Relaxed surfaces of Tm3AlO6 (Cmc21)

Miller indices refer to the conventional cell with roughly a = 8.7 Å, b = 10.9 Å, c = 5.3 Å. A slab's termination, or an adsorbate's site, needn't be the most stable one. Unless it was free, the lattice is the bulk crystal's, which may come from another functional.

A (110) slab (4 Al, 24 O and 12 Tm atoms), relaxed in r2SCAN:
40
Lattice="5.2716 0 0 0 6.9297 0 0 0 28.2333" pbc="T T F"
O 2.03 5.512 7.838
O 1.917 1.582 8.062
Tm 2.726 3.508 8.094
Al 2.681 0.075 8.559
O 4.404 0.183 8.869
O 4.387 3.485 9.296
Tm 0.314 5.373 9.441
Tm 0.494 1.778 9.945
O 1.688 3.674 9.877
O 1.805 6.838 10.16
O 4.474 5.475 11.326
Tm 3.151 3.546 11.477
O 4.356 1.71 11.655
O 1.716 1.945 11.943
Tm 2.919 0.139 12.044
O 1.849 5.115 12.66
Al 0.099 5.255 12.834
O 4.474 3.845 13.426
Tm 0.281 1.898 13.512
O 4.697 6.573 13.815
O 2.061 0.357 14.419
Tm 2.917 5.032 14.721
O 1.838 3.085 14.807
Al 2.734 1.674 15.4
O 4.485 1.815 15.573
Tm 0.283 6.791 16.19
O 4.352 4.985 16.29
O 1.72 5.22 16.578
Tm 0.515 3.383 16.757
O 1.838 1.455 16.907
O 4.44 0.091 18.074
Tm 3.129 5.152 18.289
O 4.324 3.256 18.356
Tm 2.95 1.557 18.792
O 1.751 3.445 18.937
O 1.768 6.746 19.364
Al 0.045 6.855 19.675
Tm 0.09 3.421 20.139
O 4.553 5.347 20.172
O 4.666 1.417 20.396

A (221) slab (8 Al, 48 O and 24 Tm atoms), relaxed in r2SCAN with the first 35 atoms held:
80
Lattice="6.9297 0 0 1.5334 12.5231 0 0 0 26.1351" pbc="T T F"
Al 1.649 0.779 10.944
Tm 1.678 7.22 11.001
O 4.598 12.237 10.959
O 4.956 2.608 11.092
Tm 3.464 10.209 11.223
Tm 3.365 4.101 11.446
O 1.898 12.178 11.442
Tm 4.999 0.538 11.657
Tm 5.098 7.067 11.703
Al 6.814 9.662 11.739
O 1.816 2.324 11.776
Tm 6.785 3.527 11.879
O 1.39 5.284 12.038
O 3.222 8.218 12.109
O 5.241 4.95 12.323
O 7.073 8.099 12.531
O 6.647 11.062 12.796
O 3.507 10.56 13.339
O 6.565 1.56 13.355
O 3.865 1.145 13.61
O 3.065 4.152 13.804
Al 1.649 5.217 13.789
Tm 1.678 11.659 13.846
O 4.956 7.046 13.937
Tm 1.931 2.124 14.068
O 7.294 4.093 14.287
Tm 3.365 8.539 14.291
Tm 4.999 4.977 14.502
Tm 5.098 11.505 14.548
Al 5.28 1.577 14.584
O 1.816 6.762 14.62
Tm 6.785 7.965 14.724
O 1.39 9.722 14.883
O 1.689 0.133 14.954
O 5.241 9.388 15.168
O 3.529 1.595 7.681
O 1.47 4.973 7.749
O 5.342 4.781 7.949
O 4.642 7.91 7.931
O 6.609 10.69 8.172
Tm 1.808 2.794 8.266
Tm 3.472 5.787 8.331
Al 3.28 8.866 8.264
O 1.874 7.941 8.507
Tm 5.021 12.213 8.646
Al 6.896 5.159 8.706
O 3.353 10.523 8.727
Tm 6.55 8.632 8.793
Tm 5.052 2.691 8.922
O 1.346 0.795 9.161
Tm 8.296 11.562 9.218
O 3.258 3.749 9.309
O 5.29 0.522 9.475
O 7.056 3.558 9.564
O 6.741 6.605 9.779
O 3.502 6.167 10.377
O 1.193 9.692 10.507
O 5.43 9.238 10.65
O 7.042 12.512 15.292
O 5.108 2.963 15.596
O 1.98 2.491 16.107
O 6.528 6.032 16.116
O 3.818 5.599 16.275
O 3.031 8.637 16.601
Al 1.606 9.702 16.667
Tm 7.052 3.533 16.936
Tm 1.918 6.567 16.888
O 5.014 11.408 16.899
O 7.248 8.538 16.966
Tm 1.82 0.491 17.152
Tm 5.075 9.198 17.301
Tm 3.537 3.46 17.352
Al 5.222 5.979 17.393
O 1.678 11.245 17.448
Tm 5.324 0.139 17.484
O 6.902 1.531 17.674
O 1.746 4.679 17.776
O 3.628 1.402 17.998
O 5.399 4.369 18.059
O 4.856 7.384 18.271
